Relaxed structures: BaGaAlS4

In BaGaAlS4, a fraction x of the S atoms was replaced by Se. Every composition used one cell of 14 atoms with 8 of these sites, and the atoms and the lattice relaxed.

BaGaAlS4 (P4/nbm), relaxed in PBEsol (VASP):
{"group": "P4/nbm", "origin": 2, "cell": {"a": 7.672, "c": 5.918}, "sites": [["Al", "2c", 0.25, 0.75, 0], ["Ba", "2a", 0.25, 0.25, 0], ["Ga", "2d", 0.25, 0.75, 0.5], ["S", "8m", 0.0903, 0.5903, 0.2463]]}

BaGaAlS4 (P4/nbm), relaxed in SCAN+rVV10 (VASP):
{"group": "P4/nbm", "origin": 2, "cell": {"a": 7.739, "c": 5.918}, "sites": [["Al", "2c", 0.25, 0.75, 0], ["Ba", "2a", 0.25, 0.25, 0], ["Ga", "2d", 0.25, 0.75, 0.5], ["S", "8m", 0.0925, 0.5925, 0.246]]}

BaGaAlSeS3 (Aem2), relaxed in PBEsol (VASP):
{"group": "Aem2", "cell": {"a": 5.987, "b": 10.992, "c": 10.933}, "sites": [["Al", "4c", 0.0021, 0.25, 0.2491], ["Ba", "4a", 0, 0, 0.0007], ["Ga", "4c", 0.4915, 0.25, 0.7448], ["S", "4c", 0.2471, 0.25, 0.0912], ["S", "8d", 0.2406, 0.0919, 0.748], ["Se", "4c", 0.2586, 0.25, 0.4181]]}

Ba2Ga2Al2Se5S3 (P1), relaxed in PBEsol (VASP):
14
Lattice="7.8576 0.0105 0.0173 0.0105 7.8688 -0.0164 0.0132 -0.0124 6.083" pbc="T T T"
Al 7.856 3.942 0.009
Al 3.922 7.869 -0.004
Se 5.22 1.324 1.539
Se 1.304 2.613 1.528
Se 6.532 5.247 1.529
S 2.686 6.659 1.459
Ga 3.877 7.854 3.024
Ga 7.816 3.914 3.082
Se 1.329 5.233 4.55
Se 5.239 6.544 4.544
S 2.699 1.2 4.613
S 6.643 2.695 4.636
Ba 0.039 0.014 6.042
Ba 3.939 3.899 6.037

Ba2Ga2Al2Se7S (Cm), relaxed in PBEsol (VASP):
{"group": "Cm", "cell": {"a": 11.238, "b": 11.188, "c": 6.155, "beta": 90.49}, "sites": [["Al", "2a", 0.4995, 0, 0.0003], ["Al", "2a", 0.4995, 0.5, 0.9997], ["Ba", "4b", 0.2504, 0.2528, 0.0063], ["Ga", "2a", 0.497, 0.5, 0.494], ["Ga", "2a", 0.4977, 0, 0.5022], ["S", "2a", 0.3461, 0.5, 0.2377], ["Se", "2a", 0.1647, 0.5, 0.7533], ["Se", "2a", 0.1654, 0, 0.2493], ["Se", "2a", 0.3328, 0, 0.7527], ["Se", "4b", 0.0005, 0.3341, 0.2498], ["Se", "4b", 0.4977, 0.3346, 0.7493]]}

BaGaAlSe4 (P4/nbm), relaxed in PBEsol (VASP):
{"group": "P4/nbm", "origin": 2, "cell": {"a": 7.963, "c": 6.188}, "sites": [["Al", "2c", 0.25, 0.75, 0], ["Ba", "2a", 0.25, 0.25, 0], ["Ga", "2d", 0.25, 0.75, 0.5], ["Se", "8m", 0.0851, 0.5851, 0.2479]]}

BaGaAlSe4 (P4/nbm), relaxed in SCAN+rVV10 (VASP):
{"group": "P4/nbm", "origin": 2, "cell": {"a": 8.038, "c": 6.209}, "sites": [["Al", "2c", 0.25, 0.75, 0], ["Ba", "2a", 0.25, 0.25, 0], ["Ga", "2d", 0.25, 0.75, 0.5], ["Se", "8m", 0.0878, 0.5878, 0.2475]]}
